Relaxed structures from a DFT study of interstitial Na at the intrinsic stacking fault on (111) in GaSb (F-43m)

They can include metastable forms and reference structures, such as a clean host or a free molecule. Learned potentials proposed many of the starting structures, and made any amorphous part.

A guest at one site (Ga96NaSb96, charge +1), relaxed in r2SCAN:
193
Lattice="13.009 -7.5107 0 0 15.0215 0 0 0 28.3559" pbc="T T T"
Sb 6.509 -3.753 2.64
Sb 10.847 -3.754 2.645
Sb 0.005 0.003 2.64
Sb 4.341 0.003 2.64
Sb 8.677 0.003 2.64
Sb 2.173 3.758 2.64
Sb 6.508 3.757 2.644
Sb 10.846 3.758 2.64
Sb 0.004 7.513 2.64
Sb 4.341 7.513 2.64
Sb 8.678 7.514 2.64
Sb 2.173 11.27 2.644
Ga 8.677 -5.004 3.52
Ga 2.173 -1.247 3.523
Ga 6.51 -1.249 3.52
Ga 10.845 -1.248 3.52
Ga 0.007 2.506 3.523
Ga 4.34 2.506 3.522
Ga 8.679 2.507 3.52
Ga 2.173 6.262 3.52
Ga 6.51 6.262 3.52
Ga 10.846 6.262 3.52
Ga 0.005 10.016 3.52
Ga 4.342 10.016 3.52
Sb 8.676 -5.004 6.173
Sb 2.173 -1.249 6.175
Sb 6.509 -1.249 6.173
Sb 10.844 -1.248 6.173
Sb 0.005 2.506 6.175
Sb 4.341 2.506 6.175
Sb 8.679 2.507 6.173
Sb 2.173 6.262 6.173
Sb 6.511 6.263 6.173
Sb 10.846 6.262 6.173
Sb 0.005 10.015 6.173
Sb 4.341 10.015 6.173
Ga 10.844 -6.255 7.049
Ga 4.342 -2.503 7.049
Ga 6.512 1.255 7.049
Ga 0.004 5.011 7.049
Ga 4.343 5.011 7.049
Ga 0.005 12.519 7.049
Ga 8.677 -2.5 7.053
Ga 2.173 1.255 7.055
Ga 10.846 1.255 7.054
Ga 8.678 5.01 7.053
Ga 2.173 8.765 7.053
Ga 6.51 8.765 7.054
Sb 10.84 -6.255 9.701
Sb 4.342 -2.506 9.701
Sb 8.677 -2.501 9.706
Sb 2.173 1.254 9.708
Sb 6.514 1.256 9.701
Sb 10.846 1.254 9.707
Sb 0.001 5.013 9.701
Sb 4.345 5.013 9.701
Sb 8.678 5.01 9.706
Sb 2.173 8.764 9.706
Sb 6.509 8.765 9.707
Sb 0.003 12.515 9.701
Ga 6.511 -3.753 10.591
Ga 10.846 -3.752 10.587
Ga 4.349 -0.001 10.572
Ga 8.679 0.002 10.591
Ga 2.173 3.767 10.572
Ga 6.51 3.758 10.587
Ga 10.845 3.757 10.591
Ga 0.005 7.515 10.591
Ga 4.342 7.515 10.591
Ga 8.677 7.513 10.591
Ga 13.007 7.509 10.572
Ga 2.173 11.269 10.587
Sb 4.365 -0.012 13.243
Sb 2.172 3.785 13.243
Sb 12.989 7.499 13.243
Sb 6.51 -3.755 13.263
Sb 10.842 -3.751 13.259
Sb 8.679 0.002 13.263
Sb 6.512 3.759 13.259
Sb 10.844 3.756 13.263
Sb 0.004 7.515 13.263
Sb 4.341 7.515 13.263
Sb 8.675 7.513 13.263
Sb 2.172 11.265 13.259
Ga 2.172 1.254 14.005
Ga 10.837 -6.251 14.151
Ga 8.675 -2.501 14.153
Ga 13.004 -2.498 14.151
Ga 6.515 1.259 14.151
Ga 10.845 1.254 14.155
Ga 4.348 5.013 14.151
Ga 8.678 5.01 14.153
Ga 2.172 8.763 14.153
Ga 6.508 8.764 14.155
Ga 0.005 12.511 14.151
Ga 4.339 12.511 14.151
Sb 2.174 1.255 16.677
Sb 10.833 -6.252 16.822
Sb 8.681 -2.502 16.824
Sb 13.004 -2.491 16.822
Sb 6.523 1.259 16.822
Sb 10.846 1.255 16.826
Sb 4.352 5.02 16.822
Sb 8.675 5.008 16.824
Sb 2.174 8.769 16.824
Sb 6.51 8.766 16.826
Sb 0.002 12.507 16.822
Sb 4.345 12.507 16.822
Ga 6.519 -3.754 17.714
Ga 10.846 -3.752 17.719
Ga 4.373 -0.014 17.697
Ga 8.685 -0.003 17.714
Ga 2.174 3.794 17.697
Ga 6.511 3.759 17.719
Ga 10.839 3.757 17.714
Ga 0.008 7.522 17.714
Ga 4.34 7.522 17.714
Ga 8.673 7.508 17.714
Ga 12.985 7.497 17.696
Ga 2.174 11.268 17.719
Na 2.173 1.255 19.484
Sb 10.837 -3.748 20.372
Sb 4.464 -0.069 20.426
Sb 8.706 0.005 20.369
Sb 12.998 0.026 20.369
Sb 10.833 3.733 20.369
Sb 6.518 3.763 20.372
Sb 2.173 3.9 20.426
Sb 12.891 7.443 20.425
Sb 4.357 7.537 20.369
Sb 8.65 7.515 20.369
Sb 6.522 11.244 20.369
Sb 2.173 11.258 20.372
Ga 8.686 -5.014 21.275
Ga 12.987 -4.989 21.289
Ga 6.631 -1.318 21.318
Ga 10.859 -1.251 21.275
Ga 4.368 2.522 21.289
Ga 8.67 2.497 21.275
Ga 10.726 6.193 21.318
Ga 6.497 6.26 21.275
Ga 2.174 6.401 21.318
Ga 0.001 10.029 21.275
Ga 4.346 10.029 21.275
Ga 2.174 13.741 21.289
Sb 8.676 -5.006 23.925
Sb 2.173 -1.251 23.935
Sb 10.846 -1.248 23.925
Sb 0.003 2.507 23.935
Sb 4.342 2.507 23.935
Sb 8.679 2.505 23.925
Sb 6.509 6.263 23.925
Sb 0.003 10.016 23.925
Sb 4.342 10.016 23.925
Sb 6.52 -1.255 23.955
Sb 2.173 6.273 23.955
Sb 10.835 6.256 23.954
Ga 10.84 -6.253 24.815
Ga 4.341 -2.507 24.815
Ga 8.69 -2.508 24.825
Ga 2.173 1.254 24.814
Ga 6.515 1.258 24.815
Ga 10.846 1.255 24.812
Ga -0.001 5.013 24.815
Ga 4.347 5.013 24.815
Ga 8.665 5.003 24.825
Ga 2.173 8.78 24.825
Ga 6.51 8.765 24.812
Ga 0.005 12.514 24.815
Sb 10.845 -6.257 27.465
Sb 4.342 -2.501 27.465
Sb 8.682 -2.504 27.471
Sb 2.173 1.254 27.463
Sb 6.509 1.254 27.465
Sb 10.846 1.254 27.462
Sb 0.005 5.01 27.465
Sb 4.341 5.01 27.465
Sb 8.673 5.007 27.471
Sb 2.173 8.771 27.471
Sb 6.509 8.765 27.462
Sb 0.004 12.52 27.465
Ga 6.51 -3.754 28.345
Ga 0.005 0.003 28.345
Ga 4.342 0.003 28.345
Ga 8.679 0.003 28.345
Ga 2.173 3.758 28.345
Ga 10.845 3.757 28.345
Ga 0.005 7.515 28.345
Ga 4.342 7.515 28.345
Ga 8.677 7.514 28.345
Ga 10.849 -3.754 28.351
Ga 6.506 3.756 28.351
Ga 2.173 11.273 28.351

A guest at one site (Ga96NaSb96, charge +1), relaxed in r2SCAN:
193
Lattice="13.009 -7.5107 0 0 15.0215 0 0 0 28.3559" pbc="T T T"
Sb 6.51 -3.759 2.631
Sb 10.841 -3.76 2.626
Sb 4.345 -0.006 2.626
Sb 8.67 0.001 2.623
Sb 2.173 3.752 2.626
Sb 6.514 3.751 2.626
Sb 10.846 3.752 2.631
Sb 0.004 7.512 2.626
Sb 4.342 7.512 2.626
Sb 8.686 7.512 2.622
Sb 2.173 11.253 2.622
Sb 0.002 15.015 2.626
Ga 8.675 -5.01 3.514
Ga 6.511 -1.257 3.514
Ga 10.841 -1.252 3.485
Ga 0.004 2.5 3.494
Ga 4.343 2.5 3.494
Ga 8.681 2.501 3.514
Ga 2.174 6.257 3.494
Ga 6.516 6.259 3.484
Ga 10.845 6.253 3.514
Ga 0.004 10.013 3.514
Ga 4.344 10.013 3.514
Ga 2.174 13.76 3.484
Sb 10.772 -1.212 6.143
Sb 6.589 6.298 6.143
Sb 2.176 13.677 6.143
Sb 8.682 -5.006 6.172
Sb 12.989 -5.027 6.154
Sb 6.506 -1.257 6.172
Sb 4.37 2.483 6.154
Sb 8.677 2.504 6.172
Sb 2.176 6.286 6.154
Sb 10.855 6.254 6.172
Sb 0.003 10.005 6.172
Sb 4.347 10.004 6.172
Ga 12.902 -2.441 7.019
Ga 2.175 1.114 7.019
Ga 4.46 5.069 7.019
Ga 8.657 -2.515 7.076
Ga 6.53 1.237 7.075
Ga 10.843 1.272 7.076
Ga 8.705 4.995 7.076
Ga 12.999 4.986 7.076
Ga 10.83 8.748 7.075
Ga 2.175 8.779 7.075
Ga 6.518 8.782 7.076
Ga 4.363 12.496 7.076
Na 2.175 3.751 7.959
Sb 8.672 -2.504 9.725
Sb 12.985 -2.49 9.744
Sb 2.174 1.213 9.744
Sb 6.513 1.246 9.725
Sb 10.841 1.251 9.725
Sb 4.372 5.02 9.745
Sb 8.684 5.006 9.725
Sb 2.174 8.763 9.725
Sb 6.516 8.762 9.725
Sb 10.843 8.756 9.725
Sb 0.005 12.507 9.725
Sb 4.343 12.507 9.725
Ga 6.511 -3.759 10.621
Ga 10.826 -3.768 10.625
Ga 4.361 -0.017 10.625
Ga 8.679 -0.004 10.621
Ga 6.532 3.743 10.625
Ga 10.847 3.752 10.621
Ga 0.003 7.53 10.625
Ga 4.345 7.53 10.625
Ga 8.678 7.506 10.621
Ga 12.997 7.493 10.625
Ga 2.174 11.264 10.621
Ga 2.173 3.752 10.758
Sb 6.508 -3.759 13.286
Sb 10.838 -3.762 13.289
Sb 4.346 -0.007 13.29
Sb 8.677 -0.004 13.286
Sb 6.515 3.749 13.29
Sb 10.844 3.752 13.286
Sb 0.003 7.514 13.289
Sb 4.34 7.514 13.289
Sb 8.676 7.507 13.286
Sb 13.007 7.503 13.289
Sb 2.172 11.263 13.286
Sb 2.172 3.752 13.378
Ga 8.672 -2.506 14.181
Ga 12.987 -2.493 14.194
Ga 2.171 1.219 14.194
Ga 6.511 1.246 14.185
Ga 10.84 1.251 14.181
Ga 4.364 5.018 14.194
Ga 8.679 5.005 14.181
Ga 2.171 8.762 14.185
Ga 6.51 8.761 14.181
Ga 10.84 8.757 14.185
Ga 0.002 12.51 14.181
Ga 4.34 12.51 14.181
Sb 10.846 -6.262 16.848
Sb 4.342 -2.508 16.846
Sb 8.677 -2.506 16.846
Sb 6.51 1.249 16.849
Sb 10.845 1.25 16.846
Sb 8.679 5.005 16.846
Sb 2.173 8.76 16.848
Sb 6.511 8.761 16.846
Sb 0.005 12.514 16.846
Sb 2.174 1.243 16.855
Sb 0 5.008 16.855
Sb 4.347 5.008 16.855
Ga 6.51 -3.758 17.732
Ga 10.842 -3.759 17.735
Ga 4.345 -0.006 17.736
Ga 8.679 -0.003 17.733
Ga 2.174 3.753 17.728
Ga 6.515 3.752 17.736
Ga 10.847 3.753 17.732
Ga 0.004 7.513 17.735
Ga 4.344 7.513 17.735
Ga 8.678 7.508 17.733
Ga 2.174 11.264 17.733
Ga 0.003 15.016 17.735
Sb 6.509 -3.758 20.381
Sb 10.844 -3.758 20.384
Sb 4.341 -0.004 20.384
Sb 8.677 -0.003 20.382
Sb 2.172 3.752 20.379
Sb 6.51 3.752 20.384
Sb 10.845 3.752 20.381
Sb 0.004 7.509 20.384
Sb 4.341 7.509 20.384
Sb 8.677 7.508 20.382
Sb 2.172 11.263 20.382
Sb 0.003 15.018 20.384
Ga 8.676 -5.01 21.262
Ga 2.173 -1.255 21.262
Ga 6.51 -1.255 21.262
Ga 10.845 -1.254 21.262
Ga 0.005 2.501 21.26
Ga 4.341 2.501 21.26
Ga 8.679 2.5 21.262
Ga 2.173 6.256 21.26
Ga 6.509 6.257 21.262
Ga 10.844 6.256 21.262
Ga 0.004 10.013 21.262
Ga 4.341 10.013 21.262
Sb 8.677 -5.01 23.915
Sb 2.173 -1.255 23.916
Sb 6.509 -1.255 23.915
Sb 10.845 -1.255 23.916
Sb 0.005 2.501 23.913
Sb 4.34 2.501 23.913
Sb 8.678 2.501 23.915
Sb 2.173 6.255 23.913
Sb 6.509 6.256 23.916
Sb 10.845 6.255 23.915
Sb 0.004 10.012 23.915
Sb 4.341 10.012 23.915
Ga 10.847 -6.261 24.79
Ga 4.341 -2.506 24.794
Ga 8.677 -2.507 24.795
Ga 2.173 1.249 24.793
Ga 6.509 1.249 24.791
Ga 10.846 1.249 24.795
Ga 0.005 5.004 24.793
Ga 4.341 5.004 24.793
Ga 8.678 5.004 24.794
Ga 2.173 8.759 24.79
Ga 6.509 8.76 24.794
Ga 0.005 12.515 24.794
Sb 10.848 -6.261 27.445
Sb 8.676 -2.506 27.45
Sb 2.173 1.248 27.448
Sb 6.507 1.25 27.445
Sb 10.845 1.249 27.45
Sb 0.004 5.004 27.449
Sb 4.341 5.004 27.448
Sb 8.678 5.004 27.449
Sb 2.173 8.757 27.445
Sb 6.51 8.76 27.449
Sb 0.004 12.514 27.449
Sb 4.341 12.514 27.449
Ga 6.51 -3.758 28.329
Ga 10.845 -3.758 28.325
Ga 0.005 -0.004 28.325
Ga 4.342 -0.004 28.325
Ga 8.675 -0.001 28.323
Ga 2.173 3.752 28.324
Ga 6.51 3.753 28.325
Ga 10.846 3.752 28.329
Ga 0.005 7.508 28.325
Ga 4.342 7.508 28.325
Ga 8.681 7.51 28.322
Ga 2.173 11.259 28.322
